Relaxed surfaces of GeSc5Ta18S36 (P321)

Miller indices refer to the conventional cell with roughly a = 10.0 Å, c = 13.0 Å. A slab's termination, or an adsorbate's site, needn't be the most stable one. Unless it was free, the lattice is the bulk crystal's, which may come from another functional.

A (0001) slab (2 Ge, 72 S, 10 Sc and 36 Ta atoms), relaxed in r2SCAN+rVV10:
120
Lattice="9.962 0 0 0 17.2547 0 0 0 27.916" pbc="T T F"
Sc 0 5.716 7.792
Ge 4.982 8.631 7.784
Sc 4.981 14.415 7.794
S 4.986 4.767 9.143
S 3.26 7.639 9.129
S 6.698 7.63 9.13
S 0.004 7.704 9.14
S 1.642 10.557 9.13
S 4.986 10.616 9.127
S 8.316 10.565 9.131
S 3.276 13.419 9.148
S 6.68 13.411 9.149
S 0.004 1.908 9.155
S 3.322 1.917 9.167
S 6.634 1.908 9.168
S 1.695 4.749 9.157
S 8.263 4.759 9.158
S 0.004 13.425 9.154
S 1.652 16.298 9.152
S 4.987 16.35 9.167
S 8.306 16.305 9.153
Ta -0.001 -0.001 10.715
Ta 3.285 0.01 10.722
Ta 6.676 0.007 10.734
Ta 1.656 2.837 10.731
Ta 8.305 2.834 10.72
Ta 4.981 2.871 10.723
Ta 3.362 5.741 10.713
Ta 6.602 5.743 10.725
Ta 0.001 5.756 10.75
Ta 4.982 8.63 10.71
Ta 1.672 8.672 10.714
Ta 8.29 8.674 10.705
Ta 0 11.51 10.706
Ta 3.291 11.478 10.707
Ta 6.669 11.478 10.717
Ta 1.632 14.401 10.723
Ta 8.332 14.401 10.714
Ta 4.98 14.375 10.753
S 0.012 1.895 12.315
S 3.323 1.936 12.314
S 6.621 1.906 12.314
S 1.661 4.775 12.283
S 4.998 4.782 12.312
S 8.287 4.801 12.284
S 0.016 7.688 12.276
S 3.327 7.694 12.278
S 6.622 7.671 12.279
S 1.64 10.54 12.304
S 4.995 10.531 12.278
S 8.305 10.569 12.303
S 0.017 13.406 12.306
S 3.3 13.427 12.283
S 6.646 13.401 12.283
S 1.635 16.292 12.314
S 4.995 16.301 12.29
S 8.315 16.312 12.315
Sc 3.321 17.251 13.947
Sc 8.294 2.868 13.953
Sc 3.313 5.76 13.963
Sc 8.302 8.631 13.969
Sc 3.329 11.511 13.963
Sc 8.31 14.371 13.953
S 4.997 0.939 15.64
S 8.308 0.934 15.638
S 1.641 0.957 15.636
S 0.017 3.845 15.604
S 3.306 3.826 15.632
S 6.642 3.852 15.633
S 1.64 6.721 15.602
S 4.993 6.732 15.601
S 8.304 6.692 15.601
S 0.014 9.581 15.626
S 3.334 9.57 15.601
S 6.616 9.591 15.602
S 1.665 12.481 15.633
S 4.998 12.476 15.61
S 8.281 12.455 15.633
S 3.324 15.313 15.613
S 6.621 15.342 15.612
S 0.014 15.351 15.638
Ta 1.621 2.884 17.191
Ta 4.982 2.872 17.166
Ta 8.343 2.886 17.203
Ta 0 5.757 17.193
Ta 3.324 5.793 17.196
Ta 6.637 5.79 17.185
Ta 1.695 8.621 17.182
Ta 4.98 8.629 17.201
Ta 8.266 8.618 17.194
Ta 3.351 11.481 17.202
Ta 6.613 11.481 17.193
Ta 9.961 11.507 17.163
Ta 1.688 14.404 17.199
Ta 4.981 14.372 17.21
Ta 8.272 14.404 17.209
Ta 3.309 17.208 17.211
Ta 6.653 17.21 17.202
Ta 0.001 17.252 17.206
S 1.653 6.719 18.748
S 8.303 6.71 18.749
S 0.006 9.532 18.749
S 4.985 0.923 18.776
S 1.717 0.998 18.786
S 8.241 0.989 18.787
S 0.005 3.861 18.773
S 3.282 3.869 18.758
S 6.676 3.878 18.758
S 4.985 6.72 18.761
S 3.325 9.578 18.763
S 6.633 9.584 18.764
S 1.699 12.471 18.767
S 4.985 12.457 18.762
S 8.257 12.463 18.768
S 0.005 15.266 18.789
S 3.335 15.317 18.785
S 6.623 15.325 18.786
Sc 4.981 2.911 20.124
Sc 0 11.467 20.122
Ge 0.001 17.251 20.132

A (01-11) slab (4 Ge, 144 S, 20 Sc and 72 Ta atoms), relaxed in r2SCAN+rVV10 with the first 106 atoms held:
240
Lattice="16.3882 0 0 6.0557 18.9815 0 0 0 29.2892" pbc="T T F"
Ta 15.814 1.924 11.804
Ta 16.817 5.092 11.809
Ta 17.825 8.256 11.809
Ta 18.842 11.415 11.804
Ta 19.845 14.582 11.809
Ta 20.853 17.747 11.809
S 13.536 0.893 11.888
S 14.562 4.082 11.868
S 15.582 7.23 11.89
S 16.564 10.384 11.888
S 17.59 13.573 11.868
S 18.609 16.721 11.89
S 6.409 3.178 12.231
S 9.436 12.669 12.231
S 5.386 0.04 12.266
S 7.4 6.342 12.271
S 8.414 9.531 12.266
S 10.428 15.833 12.271
Sc 6.057 8.524 12.396
Sc 9.085 18.015 12.396
S 1.687 1.219 12.532
S 2.702 4.362 12.544
S 3.694 7.526 12.524
S 4.715 10.71 12.532
S 5.729 13.853 12.544
S 6.722 17.017 12.524
S 9.923 0.326 12.921
S 10.919 3.498 12.898
S 11.915 6.637 12.924
S 12.951 9.817 12.921
S 13.947 12.989 12.898
S 14.943 16.128 12.924
Ta 8.683 2.458 12.966
Ta 9.664 5.629 12.985
Ta 10.667 8.798 12.992
Ta 11.71 11.949 12.966
Ta 12.692 15.12 12.985
Ta 13.695 18.288 12.992
Sc 13.247 2.751 13.604
Sc 16.275 12.241 13.604
Ta 1.438 3.028 14.208
Ta 2.456 6.188 14.203
Ta 3.456 9.354 14.207
Ta 4.466 12.518 14.208
Ta 5.483 15.679 14.203
Ta 6.483 18.845 14.207
S 15.584 2.002 14.288
S 16.573 5.153 14.268
S 17.59 8.346 14.263
S 18.611 11.493 14.288
S 19.601 14.644 14.268
S 20.618 17.836 14.263
S 7.43 1.105 14.649
S 8.442 4.293 14.641
S 9.41 7.449 14.647
S 10.458 10.596 14.649
S 11.47 13.784 14.641
S 12.437 16.94 14.647
Ge 6.056 3.296 14.794
Ge 9.084 12.787 14.794
S 3.666 2.306 14.94
S 4.688 5.491 14.948
S 5.727 8.624 14.941
S 6.694 11.797 14.94
S 7.716 14.982 14.948
S 8.754 18.115 14.941
S 11.917 1.411 15.321
S 12.937 4.602 15.325
S 13.927 7.759 15.301
S 14.945 10.901 15.321
S 15.965 14.093 15.325
S 16.955 17.25 15.301
Ta 9.664 0.403 15.381
Ta 10.665 3.569 15.386
Ta 11.684 6.729 15.381
Ta 12.692 9.894 15.381
Ta 13.693 13.06 15.386
Ta 14.712 16.22 15.381
Sc 16.265 7.016 15.985
Sc 19.293 16.507 15.985
Ta 2.454 0.961 16.597
Ta 3.429 4.134 16.622
Ta 4.465 7.288 16.603
Ta 5.482 10.452 16.597
Ta 6.457 13.625 16.622
Ta 7.493 16.779 16.603
S 1.183 3.115 16.667
S 2.208 6.277 16.691
S 3.213 9.414 16.664
S 4.21 12.605 16.667
S 5.236 15.768 16.691
S 6.241 18.904 16.664
S 9.407 2.223 17.044
S 12.435 11.714 17.044
S 10.43 5.377 17.064
S 11.442 8.564 17.057
S 13.458 14.868 17.064
S 14.47 18.054 17.057
Sc 9.082 7.559 17.192
Sc 12.11 17.05 17.192
S 4.716 0.254 17.323
S 6.723 6.558 17.317
S 7.744 9.744 17.323
S 9.751 16.048 17.317
S 5.699 3.404 17.358
S 8.727 12.895 17.358
S 6.379 10.316 6.595
S 5.014 5.447 6.858
S 3.793 2.18 6.97
Ge 16.129 0.093 7.73
S 14.944 2.142 7.701
S 17.014 8.58 7.693
Ge 19.183 9.56 7.719
S 18.002 11.62 7.705
S 20.04 18.079 7.691
S 16.019 5.326 7.774
S 19.058 14.823 7.772
S 8.691 7.594 8.014
S 9.81 10.826 8.04
S 11.063 13.936 8.027
S 11.586 17.203 7.966
S 6.865 1.315 8.13
S 7.897 4.368 8.117
S 7.402 14.943 8.159
Ta 5.559 3.421 8.293
Ta 6.558 6.361 8.342
Ta 7.636 9.784 8.299
Ta 4.653 0.517 8.372
Ta 8.871 13.049 8.569
Ta 9.628 15.778 8.616
Sc 10.254 3.713 9.02
Sc 13.339 13.19 9.038
Ta 13.779 0.827 9.43
S 12.54 2.992 9.368
Ta 14.84 4.023 9.407
Ta 15.823 7.113 9.401
S 14.563 9.262 9.404
Ta 16.824 10.306 9.428
S 15.608 12.476 9.373
Ta 17.894 13.511 9.408
Ta 18.851 16.607 9.401
S 17.584 18.752 9.401
S 13.541 6.134 9.504
S 16.575 15.619 9.504
S 6.254 8.383 9.818
S 9.257 17.931 9.842
S 7.359 11.665 9.933
Sc 2.968 4.285 10.026
S 5.348 5.208 10.05
Sc 6.028 13.841 9.974
S 4.35 2.137 10.095
S 17.06 3.243 10.125
S 18.094 6.456 10.124
S 20.115 12.746 10.127
S 21.1 15.96 10.148
S 16.072 0.097 10.196
S 19.106 9.585 10.198
S 8.903 2.343 10.517
S 9.905 5.601 10.522
S 10.865 8.712 10.48
S 11.954 11.823 10.515
S 12.952 15.096 10.525
S 13.882 18.194 10.485
Ta 6.626 1.369 10.603
Ta 7.645 4.517 10.62
Ta 8.61 7.696 10.566
Ta 9.673 10.861 10.592
Ta 10.702 14.011 10.566
Ta 11.629 17.191 10.556
Sc 13.247 7.98 11.103
Sc 16.279 17.468 11.103
S 16.994 12.055 17.62
S 13.936 2.562 17.697
S 14.989 5.7 17.7
S 16.021 8.9 17.667
S 18.002 15.189 17.699
S 19.012 18.364 17.72
Ta 11.701 1.52 17.783
Ta 12.718 4.716 17.786
Ta 13.716 7.867 17.826
Ta 14.739 11.019 17.776
Ta 15.737 14.192 17.781
Ta 16.722 17.336 17.82
Sc 16.255 1.79 18.424
Sc 19.3 11.248 18.451
Ta 4.454 2.085 19.011
Ta 5.385 5.233 19.008
Ta 6.45 8.319 19.046
Ta 7.485 11.579 19.013
Ta 8.421 14.724 19.008
Ta 9.483 17.816 19.046
S 2.214 1.02 19.107
S 3.1 4.177 19.065
S 4.145 7.411 19.062
S 5.245 10.509 19.111
S 6.134 13.673 19.066
S 7.184 16.903 19.059
S 10.422 0.202 19.486
S 11.512 3.376 19.456
S 12.495 6.512 19.479
S 14.531 12.851 19.456
S 15.514 15.98 19.48
Sc 9.172 2.499 19.586
S 13.538 9.713 19.578
Sc 12.195 11.977 19.586
S 6.943 1.377 19.695
S 8.8 7.376 19.715
S 9.973 10.859 19.696
S 11.833 16.876 19.714
S 19.106 13.157 19.943
S 16.041 3.63 20.042
Ta 15.838 9.074 19.98
S 15.006 0.473 20.09
Ta 14.67 5.68 20.127
Ta 16.789 12.168 20.058
Ta 17.698 15.17 20.117
Ta 13.74 2.63 20.208
Ta 18.773 18.609 20.16
S 17.973 10.059 20.364
Sc 2.665 6.085 20.522
Sc 5.706 15.592 20.518
Ta 5.218 0.1 20.843
Ta 8.242 9.585 20.836
S 16.638 6.966 20.947
S 19.667 16.421 20.893
Ta 6.308 3.368 21.007
Ta 7.211 6.058 21.018
Ta 9.341 12.858 21.003
Ta 10.247 15.55 21.015
S 8.57 4.107 21.484
S 4.94 5.331 21.509
S 11.607 13.595 21.471
S 7.978 14.822 21.509
S 6.368 8.267 21.648
S 9.403 17.757 21.648
S 4.264 2.12 21.651
S 7.301 11.609 21.653
S 12.485 1.214 21.849
S 13.603 4.498 21.837
S 16.647 13.856 21.803

A (10-11) slab (4 Ge, 144 S, 20 Sc and 72 Ta atoms), relaxed in r2SCAN+rVV10 with the first 106 atoms held:
240
Lattice="16.3882 0 0 -6.0557 18.9815 0 0 0 29.3057" pbc="T T F"
S 6.979 0.475 11.836
Ta 4.705 1.501 11.77
S 5.958 3.658 11.844
Ta 3.695 4.665 11.771
Ta 2.693 7.831 11.777
S 3.951 9.965 11.836
Ta 1.677 10.992 11.77
S 2.93 13.149 11.844
Ta 0.667 14.156 11.771
Ta -0.335 17.322 11.777
S 4.947 6.803 11.859
S 1.919 16.293 11.859
S 14.181 2.788 12.282
S 13.185 5.96 12.259
S 12.158 9.089 12.264
S 11.153 12.278 12.282
S 10.157 15.45 12.259
S 9.131 18.58 12.264
Sc 0.123 1.771 12.381
Sc -2.905 11.261 12.381
S 2.461 0.767 12.497
S 1.434 3.95 12.48
S 0.409 7.112 12.503
S -0.566 10.258 12.497
S -1.593 13.44 12.48
S -2.619 16.603 12.503
S 9.665 3.079 12.903
S 8.645 6.235 12.925
S 7.634 9.421 12.918
S 6.637 12.57 12.903
S 5.617 15.725 12.925
S 4.606 18.912 12.918
Ta 11.924 2.062 12.991
Ta 10.907 5.223 12.985
Ta 9.905 8.388 12.992
Ta 8.896 11.553 12.991
Ta 7.879 14.714 12.985
Ta 6.877 17.879 12.992
Sc 7.306 2.331 13.58
Sc 4.278 11.822 13.58
Ta 1.65 5.755 14.148
Ta -1.378 15.246 14.148
Ta 2.695 2.604 14.171
S 3.924 4.728 14.213
S 2.902 7.913 14.221
Ta 0.668 8.926 14.167
Ta -0.333 12.095 14.171
S 0.896 14.219 14.213
S -0.126 17.403 14.221
Ta -2.36 18.416 14.167
S 4.947 1.573 14.253
S 1.919 11.064 14.253
S 13.175 0.72 14.641
S 10.147 10.211 14.641
S 12.159 3.863 14.662
S 11.137 7.054 14.665
S 9.131 13.354 14.662
S 8.109 16.544 14.665
Sc 13.474 6.047 14.786
Sc 10.446 15.538 14.786
S 0.424 1.88 14.913
S -0.587 5.024 14.891
S -1.584 8.223 14.891
S -2.604 11.37 14.913
S -3.614 14.515 14.891
S -4.612 17.713 14.891
S 8.644 1.004 15.321
S 7.631 4.193 15.316
S 6.666 7.349 15.321
S 5.617 10.494 15.321
S 4.603 13.683 15.316
S 3.638 16.84 15.321
Ta 9.904 3.16 15.388
Ta 8.894 6.324 15.39
Ta 7.878 9.483 15.383
Ta 6.876 12.65 15.388
Ta 5.866 15.815 15.39
Ta 4.851 18.973 15.383
Ge 4.277 6.593 15.976
Ge 1.249 16.084 15.976
Ta 1.678 0.535 16.564
S 2.932 2.694 16.637
Ta 0.668 3.7 16.563
S 1.891 5.826 16.631
Ta -0.333 6.863 16.569
S 0.925 8.998 16.631
Ta -1.35 10.026 16.564
S -0.095 12.184 16.637
Ta -2.36 13.19 16.563
S -1.137 15.317 16.631
Ta -3.361 16.354 16.569
S -2.103 18.488 16.631
S 10.147 4.982 17.039
S 7.12 14.473 17.039
S 11.139 1.825 17.061
S 9.15 8.131 17.061
S 8.111 11.316 17.061
S 6.122 17.621 17.061
Sc 13.484 0.822 17.167
Sc 10.456 10.313 17.167
S 14.805 2.996 17.287
S 13.784 6.143 17.312
S 12.792 9.294 17.29
S 11.778 12.486 17.287
S 10.756 15.634 17.312
S 9.765 18.784 17.29
S 0.692 1.94 7.04
S -2.363 11.436 7.059
S -3.463 16.359 7.257
S 5.366 1.726 7.728
Sc 3.149 2.727 7.708
S 4.349 4.855 7.716
S 3.514 8.114 7.714
S 2.312 11.211 7.729
Sc 0.109 12.244 7.711
S 1.33 14.352 7.716
S 0.5 17.608 7.715
S 12.973 4.091 7.961
S 11.764 7.365 7.977
S 9.934 13.549 8.028
S 8.909 16.826 7.994
S 13.794 0.895 8.053
S 10.825 10.427 8.061
Ta 15.12 2.878 8.327
Ta 16.029 0.046 8.366
Ta 13.053 9.418 8.351
Ta 12.104 12.449 8.368
Ta 11.047 15.685 8.405
Ta 13.846 6.333 8.474
Ge 10.204 3.235 8.909
Ge 7.209 12.75 8.929
S 7.923 2.527 9.319
S 6.911 5.729 9.325
S 4.886 12.013 9.3
S 3.886 15.216 9.329
Ta 6.725 0.356 9.371
Ta 5.683 3.564 9.384
Ta 4.663 6.772 9.355
Ta 3.69 9.852 9.369
Ta 2.654 13.05 9.383
Ta 1.64 16.262 9.358
S 5.981 8.883 9.49
S 2.964 18.375 9.498
Sc -2.802 16.546 9.725
S -1.025 4.849 9.814
S -0.073 1.727 10
Sc 0.176 7.038 10.018
S -2.1 8.149 10.006
S -3.115 11.179 9.991
S -4.075 14.295 9.996
S -5.159 17.585 9.971
S 2.455 5.993 10.101
S 1.445 9.198 10.101
S -0.565 15.478 10.109
S -1.575 18.699 10.109
S 3.425 2.836 10.152
S 0.396 12.328 10.154
Ta 13.988 0.989 10.548
S 11.714 2.031 10.501
S 10.718 5.138 10.492
S 9.712 8.313 10.486
S 8.675 11.499 10.504
S 7.688 14.639 10.484
S 6.695 17.807 10.482
Ta 13.021 4.173 10.564
Ta 11.976 7.28 10.556
Ta 10.956 10.468 10.554
Ta 9.988 13.641 10.591
Ta 8.957 16.779 10.559
Sc 7.298 7.525 11.052
Sc 4.279 17.012 11.051
S 6.633 2.095 17.633
S 5.621 5.241 17.646
S 3.582 11.602 17.612
S 4.577 8.466 17.653
S 2.617 14.773 17.702
S 1.599 17.952 17.702
Ta 8.906 1.094 17.802
Ta 7.872 4.236 17.784
Ta 6.868 7.438 17.806
Ta 5.844 10.569 17.797
Ta 4.847 13.735 17.78
Ta 3.878 16.932 17.84
Sc 1.283 10.797 18.437
Sc 4.287 1.435 18.453
S 1.922 0.617 19.044
Ta -0.345 1.66 18.991
S 0.957 3.748 19.009
Ta -1.314 4.79 18.958
S -0.064 6.98 19.017
Ta -2.314 7.97 18.99
Ta -3.353 11.139 18.989
S -2.024 13.242 19.01
Ta -4.281 14.319 18.972
S -3.067 16.513 19.013
Ta -5.368 17.47 18.98
S -1.098 10.114 19.058
S 9.141 2.926 19.501
S 8.044 6.051 19.492
S 7.043 9.23 19.508
S 6.061 12.35 19.48
S 5.114 15.561 19.509
S 4.078 18.737 19.497
Sc 10.432 5.16 19.575
Sc 7.467 14.459 19.577
S 13.621 0.835 19.703
S 10.647 10.412 19.688
S 12.738 4.086 19.779
S 3.426 6.304 19.826
S 8.71 16.651 19.774
S 1.441 12.735 19.92
S -0.512 18.945 19.923
Ta 5.752 5.419 20.028
Ta 4.853 8.372 20.028
Ta 6.919 2.037 20.074
Ta 3.747 11.858 20.054
Ta 2.863 14.756 20.09
Ta 1.828 18.102 20.09
S 4.813 3.201 20.437
Sc -1.573 15.184 20.444
S 2.801 9.664 20.463
Sc 1.246 5.614 20.559
Ta 12.203 8.844 20.927
Ta 11.092 12.545 20.948
S 0.881 15.967 20.885
Ta 13.168 6.182 20.996
Ta 10.325 15.256 20.989
Ta 14.341 2.611 21.1
Ta 9.18 18.778 21.108
S 10.867 6.871 21.37
S 8.846 13.354 21.373
S -1.088 4.898 21.524
S -1.997 8.16 21.543
S -3.833 14.408 21.475
S 0.115 1.754 21.55
S -3.362 11.124 21.554
S -5.166 17.487 21.58
S 7.954 0.781 21.828
S 5.8 7.043 21.79
S 3.907 13.477 21.823

A (11-21) slab (3 Ge, 108 S, 15 Sc and 54 Ta atoms), relaxed in r2SCAN+rVV10 with the first 69 atoms held:
180
Lattice="16.3882 0 0 7.3047 14.6702 0 0 0 28.6744" pbc="T T F"
S 15.177 3.768 11.913
S 12.148 8.657 11.915
S 9.14 13.549 11.921
Ta 6.73 0.787 12.103
Ta 3.703 5.675 12.105
Ta 17.065 10.565 12.102
S 10.656 4.356 12.334
S 7.631 9.247 12.332
S 21.018 14.155 12.345
S 6.948 3.172 12.639
S 20.336 8.079 12.652
S 17.311 12.969 12.652
Ta 13.943 1.867 12.889
Ta 10.913 6.757 12.891
Ta 7.886 11.649 12.889
S 2.432 3.763 13.099
S 15.811 8.655 13.107
S 12.783 13.544 13.104
S 13.166 5.909 13.437
S 10.137 10.8 13.436
S 16.203 1.03 13.451
Ta 4.678 2.896 13.638
Ta 18.065 7.803 13.65
Ta 15.038 12.694 13.651
S 11.679 1.597 13.862
S 8.679 6.504 13.874
S 22.009 11.378 13.861
S 7.972 0.444 14.22
S 4.915 5.315 14.209
S 18.304 10.221 14.22
Ta 11.914 3.995 14.439
Ta 8.889 8.884 14.436
Ta 22.247 13.777 14.436
S 3.457 0.995 14.629
S 16.833 5.899 14.628
S 13.803 10.79 14.628
Ge 7.305 4.523 14.821
Sc 20.666 9.414 14.821
Sc 17.636 14.302 14.82
S 14.186 3.125 14.998
S 11.172 8.03 14.998
S 8.13 12.907 14.999
Ta 5.714 0.157 15.2
Ta 2.687 5.045 15.2
Ta 16.046 9.936 15.202
S 9.691 3.729 15.443
S 6.635 8.601 15.428
S 19.995 13.493 15.43
Sc 1.126 0.697 15.606
Sc 14.496 5.582 15.591
Sc 11.458 10.488 15.591
S 5.937 2.535 15.763
S 19.324 7.443 15.774
S 16.297 12.334 15.777
Ta 12.933 1.243 15.991
Ta 9.932 6.149 16.003
Ta 6.876 11.022 15.991
S 17.822 3.162 16.19
S 14.785 8.042 16.176
S 11.767 12.945 16.189
S 15.176 0.385 16.567
S 12.168 5.277 16.573
S 9.122 10.166 16.565
Ta 3.705 2.292 16.754
Ta 17.063 7.185 16.754
Ta 14.036 12.073 16.757
S 10.659 0.975 16.984
S 7.658 5.883 16.997
S 20.989 10.754 16.986
S 18.895 11.952 6.928
S 10.587 7.714 7.533
S 13.617 2.824 7.55
S 7.567 12.622 7.551
S 9.787 1.555 7.741
S 6.8 6.78 7.76
Ta 19.724 9.678 7.789
Ta 6.616 4.41 7.931
Ta 17.45 13.852 7.962
S 5.56 2.314 8.261
S 19.057 7.345 8.254
S 15.961 12.096 8.383
Ta 13.95 4.863 8.5
Ta 10.944 9.737 8.487
Ge 20.968 11.804 8.489
Ta 7.874 14.663 8.496
S 16.292 4.457 8.722
S 13.276 9.34 8.715
S 10.226 14.254 8.74
Ta 4.782 6.376 9.104
S 14.678 0.14 9.202
Ta 7.778 1.522 9.158
S 11.608 5.008 9.21
S 8.597 9.938 9.198
Ta 18.2 11.196 9.258
S 4.977 8.887 9.554
S 8.097 3.945 9.677
Ta 14.918 2.531 9.768
Ta 11.875 7.41 9.753
Ta 8.824 12.328 9.786
S 3.504 4.434 9.92
S 16.852 9.288 9.945
S 18.647 13.633 9.859
S 13.862 14.219 9.929
Sc 10.378 2.931 10.108
Sc 7.291 7.942 10.084
S 17.199 1.677 10.333
S 14.148 6.549 10.332
S 11.12 11.443 10.313
Ta 5.768 3.579 10.54
Ta 16.111 13.373 10.544
Ta 19.115 8.52 10.564
S 12.695 2.174 10.791
S 9.64 7.085 10.789
S 6.612 12.016 10.806
Sc 17.529 4.159 10.873
Sc 14.489 9.04 10.886
Sc 11.479 13.914 10.855
S 9.034 1.072 11.215
S 5.982 6.003 11.204
Ta 12.927 4.618 11.333
Ta 9.899 9.517 11.331
S 19.376 10.843 11.327
Ta 23.263 14.398 11.35
S 4.464 1.678 11.493
S 17.844 6.59 11.497
S 14.81 11.486 11.5
S 3.966 4.686 17.272
S 17.307 9.563 17.325
S 14.283 14.461 17.285
Ta 10.894 3.424 17.571
Ta 7.867 8.291 17.556
Ta 21.257 13.194 17.567
S 15.823 5.204 17.691
S 12.761 10.122 17.732
S 2.42 0.342 17.816
S 13.166 2.601 18.021
S 10.135 7.48 18.045
S 7.153 12.368 17.989
Ta 18.083 4.411 18.281
Ta 14.993 9.219 18.282
Ta 12.013 14.17 18.291
S 8.517 3.175 18.565
S 5.499 8.094 18.587
S 19.076 12.978 18.772
S 4.965 1.908 18.927
S 18.257 6.797 18.958
S 15.176 11.628 18.967
Ta 11.962 0.736 19.132
Ta 8.935 5.558 19.133
S 13.702 7.233 19.082
Ta 5.984 10.49 19.097
S 16.806 2.474 19.224
S 10.662 12.217 19.198
Sc 7.371 0.933 19.419
Sc 4.349 5.881 19.386
S 14.275 0.03 19.642
S 11.258 4.873 19.633
S 8.256 9.708 19.592
Ge 17.39 10.488 19.613
Ta 15.901 6.437 19.729
Ta 2.657 1.781 19.795
Ta 12.833 11.454 19.757
Sc 8.633 13.379 19.838
Sc 14.529 2.803 20.12
Sc 11.488 7.635 20.128
S 9.661 0.485 20.328
Ta 10.141 2.86 20.326
S 6.612 5.355 20.334
Ta 7.15 7.715 20.326
Ta 20.838 12.455 20.43
S 2.881 4.105 20.469
S 16.006 8.771 20.501
S 13.174 13.796 20.462
S 20.267 10.235 20.601
S 6.683 12.144 21.145
S 12.3 2.089 21.209
S 9.276 6.942 21.242
S 12.241 9.795 21.237
S 15.175 4.917 21.303
S 2.129 0.344 21.495

A (0001) slab (1 Ge, 36 S, 5 Sc and 18 Ta atoms), relaxed in r2SCAN+rVV10 with the first 21 atoms held:
60
Lattice="9.962 0 0 -4.981 8.6274 0 0 0 27.9112" pbc="T T F"
S 0.016 1.919 12.309
S 3.319 1.934 12.291
S 6.628 1.908 12.291
S -1.663 4.811 12.29
S 1.646 4.782 12.29
S 4.996 4.786 12.291
S -3.327 7.654 12.309
S 0.017 7.662 12.29
S 3.311 7.682 12.309
Sc 3.332 0 13.956
Sc -1.666 2.885 13.956
Sc 3.315 5.742 13.956
S 8.292 0.946 15.604
S 1.654 0.974 15.604
S 4.998 0.965 15.623
S 0.015 3.841 15.622
S 3.318 3.816 15.623
S 6.627 3.846 15.623
S -1.662 6.694 15.622
S 1.647 6.72 15.622
S 4.997 6.708 15.604
Sc 4.981 2.876 7.747
Ge 0 0 7.829
S 3.289 1.905 9.127
S 6.668 1.896 9.127
S -1.664 4.795 9.142
S 1.66 4.788 9.142
S 4.986 4.827 9.127
S 0.004 7.671 9.142
S 0.005 1.991 9.153
S -3.259 7.628 9.153
S 3.255 7.636 9.153
Ta 0 0 10.735
Ta 3.342 0.002 10.714
Ta 6.623 0.003 10.725
Ta 1.673 2.89 10.725
Ta 4.981 2.876 10.734
Ta 8.289 2.893 10.714
Ta 3.312 5.732 10.714
Ta 6.648 5.734 10.725
Ta 0 5.752 10.694
Ta 0 0 17.183
Ta 3.327 0.03 17.2
Ta 6.637 0.027 17.192
Ta 1.686 2.866 17.192
Ta 4.981 2.876 17.21
Ta 8.273 2.867 17.2
Ta 3.343 5.731 17.2
Ta 6.62 5.734 17.192
Ta 0 5.752 17.167
S 1.65 0.957 18.746
S 8.308 0.95 18.746
S 4.985 6.72 18.746
S 4.985 0.964 18.768
S 0.004 3.791 18.765
S 3.323 3.828 18.768
S 6.635 3.836 18.768
S -1.699 6.728 18.765
S 1.696 6.735 18.765
Sc 0 5.752 20.129
